Relaxed structures from a DFT study of perovskite BaTiO3; (111) film at -2% biaxial strain

They can include metastable forms, forms that only their symmetry keeps from distorting, and reference structures, such as a clean host or a free molecule. Many lattices were held, and may come from another functional. Learned potentials proposed many of the starting structures, and made any amorphous part.

A crystal, started in the perovskite structure (BaTiO3), relaxed in PBEsol while clamped as a (111) film:
{"group": "R3m", "cell": {"a": 5.53, "c": 6.979}, "sites": [["Ba", "3a", 0, 0, 0.0138], ["O", "9b", 0.0019, 0.5009, 0.025], ["Ti", "3a", 0, 0, 0.5047]]}

A crystal, started in the perovskite structure (BaTiO3), relaxed in r2SCAN+rVV10 while clamped as a (111) film:
{"group": "R3m", "cell": {"a": 5.552, "c": 7.002}, "sites": [["Ba", "3a", 0, 0, 0.9845], ["O", "9b", 0.0028, 0.5014, 0.9959], ["Ti", "3a", 0, 0, 0.4743]]}
